Relaxed surfaces of GaInF4 (P21/c)

Miller indices refer to the conventional cell with roughly a = 12.8 Å, b = 5.1 Å, c = 5.3 Å, beta = 89.0°. A slab's termination, or an adsorbate's site, needn't be the most stable one. Unless it was free, the lattice is the bulk crystal's, which may come from another functional.

A (100) slab (16 F, 4 Ga and 4 In atoms), relaxed in r2SCAN with the first 6 atoms held:
24
Lattice="5.0877 0 0 0 5.324 0 0 0 27.1902" pbc="T T F"
F 4.5 0.355 12.126
F 3.132 3.017 12.126
In 0.097 2.288 13.575
In 2.447 4.95 13.575
F 4.514 0.31 15.035
F 3.118 2.972 15.035
In 5.069 3.329 7.589
F 0.524 0.041 8.62
F 1.948 2.8 8.641
F 4.087 1.816 9.892
F 3.595 4.422 9.907
Ga 0 0.232 10.372
Ga 2.541 2.883 10.379
F 1.514 1.329 10.838
F 1.038 4 10.861
F 1.03 1.915 16.328
F 1.511 4.58 16.354
Ga 5.082 0.345 16.797
Ga 2.544 3.033 16.795
F 4.049 4.133 17.248
F 3.534 1.425 17.267
F 0.565 0.5 18.539
F 2.034 3.037 18.563
In 2.495 1.022 19.652

A (011) slab (48 F, 12 Ga and 12 In atoms), relaxed in r2SCAN:
72
Lattice="7.3641 0 0 0.169 12.8512 0 0 0 25.3925" pbc="T T F"
In 6.39 8.82 7.056
F 7.244 6.718 7.25
F 1.19 12.296 7.363
In 2.065 10.175 7.589
F 4.529 7.712 7.986
F 4.092 11.44 8
F 5.945 0.159 8.619
F 2.201 6.832 8.734
F 0.683 1.791 8.774
F 3.861 1.761 8.784
F 0.616 4.581 8.793
F 3.714 4.645 8.785
Ga 0.341 6.394 9.014
Ga 0.625 12.829 9.042
Ga 4.112 0.01 9.077
Ga 4.011 6.386 9.08
F 7.285 8.196 9.33
F 0.417 11.003 9.434
F 5.833 5.945 9.467
F 2.474 12.664 9.641
In 6.092 3.206 9.878
In 2.23 3.161 10.144
F 3.812 6.941 10.832
F 4.732 12.49 10.835
F 0.013 0.419 10.874
F 0.777 6.098 10.864
In 6.592 9.766 11.25
In 2.969 9.781 11.383
F 2.354 0.575 12.311
F 4.66 1.869 12.334
F 4.649 4.817 12.303
F 1.013 8.331 12.282
F 6.101 7.029 12.387
F 0.991 11.191 12.352
Ga 0.501 0.139 12.696
Ga 4.183 0.139 12.696
Ga 0.586 6.564 12.696
Ga 4.268 6.564 12.696
F 0.18 1.937 13.041
F 2.434 6.099 13.006
F 0.159 4.798 13.11
F 3.886 8.312 13.089
F 3.876 11.26 13.059
F 6.182 12.554 13.081
In 5.567 3.348 14.009
In 1.943 3.363 14.143
F 0.395 7.031 14.529
F 1.159 12.71 14.519
F 3.804 0.639 14.557
F 4.723 6.187 14.56
In 6.306 9.967 15.248
In 2.444 9.923 15.514
F 6.061 0.465 15.751
F 2.703 7.184 15.925
F 0.755 2.125 15.959
F 1.251 4.933 16.062
Ga 4.254 0.268 16.315
Ga 4.525 6.742 16.312
Ga 0.546 0.299 16.35
Ga 0.83 6.735 16.379
F 0.556 8.548 16.6
F 4.822 8.484 16.608
F 0.489 11.338 16.618
F 4.674 11.368 16.609
F 6.335 6.297 16.658
F 2.422 0.118 16.773
F 4.443 1.689 17.392
F 4.007 5.417 17.407
In 6.47 2.954 17.803
F 7.346 0.833 18.03
F 1.292 6.411 18.143
In 2.145 4.309 18.337

A (100) slab (16 F, 4 Ga and 4 In atoms), relaxed in r2SCAN with the first 10 atoms held:
24
Lattice="5.0877 0 0 0 5.324 0 0 0 25.9068" pbc="T T F"
In 0.097 2.288 10.843
In 2.447 4.95 10.843
F 4.514 0.31 12.303
F 3.118 2.972 12.303
F 1.056 1.884 13.606
F 1.488 4.546 13.606
Ga 0 0.351 14.065
Ga 2.544 3.013 14.065
F 3.6 1.479 14.525
F 4.032 4.141 14.525
F 4.011 1.653 6.871
F 3.621 4.315 6.871
Ga 4.995 0.152 7.549
Ga 2.637 2.814 7.549
F 1.482 1.265 7.62
F 1.062 3.927 7.62
F 4.501 0.27 9.316
F 3.131 2.932 9.316
F 0.589 0.45 15.798
F 1.955 3.112 15.798
In 4.782 0.442 17.812
In 2.849 3.104 17.812
F 1.285 1.757 18.344
F 1.259 4.419 18.344

A (111) slab (48 F, 12 Ga and 12 In atoms), relaxed in r2SCAN with the first 24 atoms held:
72
Lattice="7.3641 0 0 -3.6801 13.3227 0 0 0 25.8" pbc="T T F"
F 0.798 3.309 11.534
F 0.009 8.628 11.538
F -1.336 10.944 11.502
Ga 0.503 10.41 11.671
Ga 4.185 10.41 11.671
F 3.889 4.188 11.809
F 2.343 9.876 11.841
F 0.997 12.192 11.805
F 4.635 1.68 12.553
F 3.867 11.967 12.625
In 2.934 6.743 12.938
In -0.881 6.706 13.073
F 6.112 3.785 13.281
F 4.573 9.475 13.307
F 0.16 1.461 13.353
Ga 0.586 3.263 13.445
Ga 4.268 3.263 13.445
F 1.012 5.065 13.538
F 2.424 2.742 13.609
F 0.283 10.374 13.584
In -1.627 13.143 13.818
In 1.921 13.106 13.953
F 3.901 4.846 14.338
F 0.989 7.882 14.266
F 0.353 10.413 6.691
F 3.68 9.669 7.798
F -2.845 13.042 7.92
F 2.217 11.844 7.961
Ga 0.347 11.343 8.158
Ga 4.031 11.359 8.276
F -0.004 5.24 8.389
F -1.499 10.91 8.52
F 0.067 13.065 8.632
F 0.719 2.686 9.012
In -0.669 7.391 9.01
In 2.794 7.927 9.25
F 3.722 2.569 9.358
F 4.564 5.863 9.381
F 0.804 10.454 9.735
F 2.273 4.77 9.802
Ga 0.387 4.266 9.895
In 1.776 0.881 9.963
Ga 4.071 4.23 9.965
In 5.559 0.822 10.126
F 5.883 3.695 10.137
F 3.707 11.426 10.105
F 4.433 8.917 10.618
F 0.002 5.828 10.871
F 2.505 10.099 14.967
F 4.697 2.311 15.073
F 3.772 7.745 15.103
Ga 0.669 9.44 15.227
Ga 4.369 9.545 15.214
F -2.575 11.339 15.317
F 0.361 3.237 15.362
F -1.183 8.961 15.395
F 1.223 0.723 16.047
F 0.391 11.048 16.147
In -0.75 5.444 16.687
F 2.691 2.855 16.769
F 1.201 8.598 16.799
Ga 4.491 2.333 16.918
Ga 0.842 2.293 17.014
F 4.013 9.412 17.047
In 2.359 11.914 17.041
F 6.313 1.754 17.077
In 3.018 7.297 17.346
F 4.018 0.679 17.471
F 4.954 3.951 17.533
F 0.451 3.897 17.83
In -1.651 12.543 17.911
F 1.238 1.339 18.533

A (11-1) slab (48 F, 12 Ga and 12 In atoms), relaxed in r2SCAN with the first 25 atoms held:
72
Lattice="7.3641 0 0 -3.3459 13.4116 0 0 0 25.6676" pbc="T T F"
F -1.425 7.93 10.989
F 3.675 6.708 11.449
F 0.828 3.689 11.507
In 2.934 12.023 11.827
F 5.859 2.47 11.91
In -0.881 12.063 11.96
F 3.889 9.257 12.22
Ga 0.334 2.106 12.336
Ga 4.016 2.106 12.336
F 3.698 3.932 12.322
F 4.335 0.28 12.351
F 0.798 8.367 12.452
In 5.568 5.561 12.712
F 2.174 1.743 12.763
In 1.752 5.601 12.846
F 7.204 0.523 13.165
F 1.012 10.916 13.224
F -1.252 9.694 13.683
F 0.114 3.088 13.978
F 3.901 11.154 14.018
Ga 0.586 9.339 14.098
Ga 4.268 9.339 14.098
F 4.404 2.178 14.219
F 4.635 7.523 14.179
F 2.424 8.983 14.514
F 4.497 0.21 7.203
In 2.012 11.607 7.851
F 3.701 2.73 7.969
F 3.894 13.018 8.145
In -1.186 10.313 8.227
F 0.785 2.844 8.323
F 2.169 0.618 8.679
Ga 4.057 1.117 8.76
In -1.166 5.925 8.809
F -0.12 8.126 8.752
Ga 0.362 1.187 8.861
F 4.394 7.389 8.947
F 5.907 1.661 9.06
In 2.513 4.313 9.141
F 1.031 12.908 9.639
F 4.57 9.916 9.783
F 2.246 8.675 10.149
F 0.025 10.134 10.424
F 3.588 2.026 10.458
Ga 4.072 8.29 10.548
Ga 0.434 8.324 10.568
F 0.549 1.086 10.707
F 0.73 6.492 10.652
F 4.81 4.744 14.921
F 0.222 7.802 15.057
F 2.352 3.544 15.392
In 2.968 13.1 15.602
F 0.331 10.378 15.681
In -0.576 13.282 15.739
Ga 0.532 3.156 15.783
Ga 4.235 3.206 15.859
F 4.653 9.424 16.006
F 6.098 2.748 16.208
F 0.938 1.481 16.309
F 0.304 4.819 16.434
In 1.941 6.893 16.408
F 3.751 1.664 16.731
In 5.318 6.297 16.784
F 2.601 10.725 17.057
F -2.582 12.097 17.138
F 4.162 4.311 17.326
Ga 0.749 10.381 17.486
Ga 4.472 10.378 17.593
F 0.545 12.122 17.81
F 1.157 8.68 17.858
F -1.053 10.054 18
F 3.911 9.559 19.019
